Relaxed structures: Fm-3m Pt(111) on R-3c MgCO3(10-14)

10 cells of Pt(111) on 2 of MgCO3(10-14), with [1-21] along [1-210]; the film is strained by +4.4% and −4.2% in the plane and −0.1% along its normal. The learned potential PET-MAD placed the film on the substrate, for up to three pairs of terminations. DFT then relaxed up to 6 Å on each side of the interface, with the rest of the substrate held and the rest of the film rigid, and the same atoms of each slab alone.

The interface (C28Mg28O84Pt60), relaxed in r2SCAN+rVV10:
200
Lattice="4.619 0 0 0 14.5215 0 0 0 44.8" pbc="T T F"
O 3.023 1.506 6.684
O 1.591 5.138 6.684
O 3.023 8.767 6.684
O 1.591 12.399 6.684
O 1.045 2.322 7.306
O 3.57 5.951 7.306
O 1.045 9.583 7.306
O 3.57 13.212 7.306
C 2.345 2.317 7.361
C 2.27 5.948 7.36
C 2.345 9.578 7.361
C 2.27 13.209 7.36
Mg 4.579 0.52 7.527
Mg 0.037 4.151 7.526
Mg 4.579 7.781 7.527
Mg 0.037 11.411 7.526
O 2.932 3.18 8.15
O 2.932 10.441 8.15
O 1.684 6.811 8.15
O 1.684 14.072 8.15
O 3.963 0.828 9.439
O 0.655 4.458 9.439
O 3.963 8.089 9.439
O 0.655 11.719 9.439
O 1.279 1.653 10.144
Mg 2.323 3.457 10.139
O 3.34 5.284 10.142
Mg 2.294 7.088 10.139
O 1.279 8.914 10.144
Mg 2.323 10.718 10.139
O 3.34 12.545 10.142
Mg 2.294 14.349 10.139
C 4.616 1.653 10.174
C 0.002 5.283 10.174
C 4.616 8.913 10.174
C 0.002 12.543 10.174
O 3.982 2.472 10.926
O 0.635 6.102 10.926
O 3.982 9.733 10.926
O 0.635 13.363 10.926
O 2.954 0.133 12.13
O 1.665 3.763 12.13
O 2.954 7.393 12.13
O 1.665 11.024 12.13
O 1.021 0.952 12.888
C 2.309 0.952 12.888
Mg 0 2.768 12.888
C 2.309 4.583 12.888
O 3.598 4.583 12.888
Mg 0 6.398 12.888
O 1.021 8.213 12.888
C 2.309 8.213 12.888
Mg 0 10.028 12.888
C 2.309 11.844 12.888
O 3.598 11.844 12.888
Mg 0 13.659 12.888
O 2.954 1.772 13.645
O 1.665 5.403 13.645
O 2.954 9.033 13.645
O 1.665 12.664 13.645
O 0.644 3.071 14.845
O 3.975 6.701 14.845
O 0.644 10.332 14.845
O 3.975 13.962 14.845
C 0 0.261 15.602
O 1.289 0.261 15.602
Mg 2.309 2.076 15.602
C 0 3.891 15.602
O 3.33 3.891 15.602
Mg 2.309 5.706 15.602
C 0 7.521 15.602
O 1.289 7.521 15.602
Mg 2.309 9.336 15.602
C 0 11.152 15.602
O 3.33 11.152 15.602
Mg 2.309 12.967 15.602
O 3.975 1.081 16.359
O 0.644 4.711 16.359
O 3.975 8.341 16.359
O 0.644 11.972 16.359
O 1.665 2.379 17.559
O 2.954 6.01 17.559
O 1.665 9.64 17.559
O 2.954 13.27 17.559
Mg 0 1.384 18.316
C 2.309 3.199 18.316
O 3.598 3.199 18.316
Mg 0 5.014 18.316
O 1.021 6.829 18.316
C 2.309 6.829 18.316
Mg 0 8.645 18.316
C 2.309 10.46 18.316
O 3.598 10.46 18.316
Mg 0 12.275 18.316
O 1.021 14.09 18.316
C 2.309 14.09 18.316
O 2.954 0.389 19.074
O 1.665 4.019 19.074
O 2.954 7.649 19.074
O 1.665 11.28 19.074
O 0.642 1.695 20.278
O 3.981 5.334 20.295
O 0.634 8.929 20.29
O 3.981 12.576 20.272
Mg 2.31 0.692 21.031
C 0.008 2.515 21.033
O 3.344 2.509 21.042
Mg 2.322 4.324 21.041
C 4.617 9.753 21.037
Mg 2.318 11.579 21.043
C 0.006 13.397 21.018
O 1.29 13.389 21.038
C 0.004 6.139 21.061
O 1.288 6.123 21.063
Mg 2.306 7.937 21.066
O 3.331 9.747 21.061
O 0.651 3.341 21.78
O 3.98 6.946 21.827
O 0.646 10.581 21.77
O 3.989 14.234 21.752
O 1.703 0.974 22.998
O 2.961 4.614 23.033
O 2.935 11.883 23.012
O 1.705 8.191 23.071
Mg 0.014 0.025 23.685
Mg 0.029 3.629 23.727
Mg 4.617 10.931 23.696
C 2.308 1.837 23.755
O 3.602 1.831 23.807
C 2.354 5.419 23.839
Mg 0.004 7.286 23.79
C 2.287 9.101 23.796
O 1.053 12.744 23.845
C 2.349 12.755 23.778
O 1.069 5.446 23.888
O 3.584 9.098 23.871
O 1.65 2.678 24.43
O 1.605 9.978 24.382
O 3.027 13.605 24.419
O 3.072 6.192 24.57
Pt 3.01 6.073 26.878
Pt 0.716 7.539 26.922
Pt 3.013 0.201 26.982
Pt 0.704 1.645 26.962
Pt 3.027 3.122 26.97
Pt 0.701 4.566 26.961
Pt 3.04 8.959 27.011
Pt 0.728 10.406 26.984
Pt 3.035 11.835 27.009
Pt 0.716 13.282 26.98
Pt 0.078 0.232 29.238
Pt 2.393 1.681 29.232
Pt 0.083 3.143 29.232
Pt 2.391 4.612 29.192
Pt 0.063 6.047 29.187
Pt 2.381 7.471 29.213
Pt 0.086 8.932 29.259
Pt 2.396 10.385 29.272
Pt 0.084 11.833 29.259
Pt 2.384 13.296 29.265
Pt 1.731 3.148 31.446
Pt 1.717 6.03 31.441
Pt 1.729 0.245 31.47
Pt 4.041 1.697 31.466
Pt 4.03 4.595 31.459
Pt 4.032 7.471 31.466
Pt 1.732 8.922 31.468
Pt 4.043 10.385 31.488
Pt 1.73 11.844 31.478
Pt 4.04 13.306 31.467
Pt 3.352 0.231 33.693
Pt 1.042 1.683 33.693
Pt 3.352 3.135 33.693
Pt 1.042 4.587 33.693
Pt 3.352 6.039 33.693
Pt 1.042 7.492 33.693
Pt 3.352 8.944 33.693
Pt 1.042 10.396 33.693
Pt 3.352 11.848 33.693
Pt 1.042 13.3 33.693
Pt 0.346 0.233 35.93
Pt 2.655 1.685 35.93
Pt 0.346 3.138 35.93
Pt 2.655 4.59 35.93
Pt 0.346 6.042 35.93
Pt 2.655 7.494 35.93
Pt 0.346 8.946 35.93
Pt 2.655 10.398 35.93
Pt 0.346 11.851 35.93
Pt 2.655 13.303 35.93
Pt 1.972 0.238 38.201
Pt 4.282 1.69 38.201
Pt 1.972 3.142 38.201
Pt 4.282 4.594 38.201
Pt 1.972 6.046 38.201
Pt 4.282 7.498 38.201
Pt 1.972 8.95 38.201
Pt 4.282 10.403 38.201
Pt 1.972 11.855 38.201
Pt 4.282 13.307 38.201

The strained slab of Fm-3m Pt(111) alone (Pt60), relaxed in r2SCAN+rVV10:
60
Lattice="4.619 0 0 0 14.5215 0 0 0 25.6" pbc="T T F"
Pt 3.093 0.245 7.205
Pt 0.783 1.701 7.204
Pt 3.093 3.156 7.203
Pt 0.783 4.608 7.202
Pt 3.093 6.059 7.201
Pt 0.783 7.508 7.2
Pt 3.093 8.956 7.2
Pt 0.783 10.406 7.202
Pt 3.093 11.857 7.203
Pt 0.783 13.311 7.205
Pt 0.116 0.243 9.466
Pt 2.425 1.696 9.465
Pt 0.115 3.149 9.466
Pt 2.424 4.601 9.466
Pt 0.113 6.053 9.466
Pt 2.422 7.504 9.466
Pt 0.113 8.955 9.467
Pt 2.423 10.406 9.466
Pt 0.114 11.859 9.466
Pt 2.425 13.311 9.466
Pt 1.744 0.241 11.697
Pt 4.053 1.693 11.697
Pt 1.743 3.144 11.697
Pt 4.052 4.596 11.698
Pt 1.742 6.049 11.698
Pt 4.052 7.501 11.698
Pt 1.742 8.954 11.698
Pt 4.052 10.407 11.698
Pt 1.743 11.859 11.698
Pt 4.053 13.311 11.698
Pt 3.358 0.24 13.926
Pt 1.048 1.692 13.926
Pt 3.358 3.144 13.926
Pt 1.048 4.597 13.926
Pt 3.358 6.049 13.926
Pt 1.048 7.501 13.926
Pt 3.358 8.953 13.926
Pt 1.048 10.405 13.926
Pt 3.358 11.857 13.926
Pt 1.048 13.31 13.926
Pt 0.352 0.243 16.164
Pt 2.662 1.695 16.164
Pt 0.352 3.147 16.164
Pt 2.662 4.599 16.164
Pt 0.352 6.051 16.164
Pt 2.662 7.503 16.164
Pt 0.352 8.956 16.164
Pt 2.662 10.408 16.164
Pt 0.352 11.86 16.164
Pt 2.662 13.312 16.164
Pt 1.978 0.247 18.434
Pt 4.288 1.699 18.434
Pt 1.978 3.151 18.434
Pt 4.288 4.603 18.434
Pt 1.978 6.056 18.434
Pt 4.288 7.508 18.434
Pt 1.978 8.96 18.434
Pt 4.288 10.412 18.434
Pt 1.978 11.864 18.434
Pt 4.288 13.316 18.434
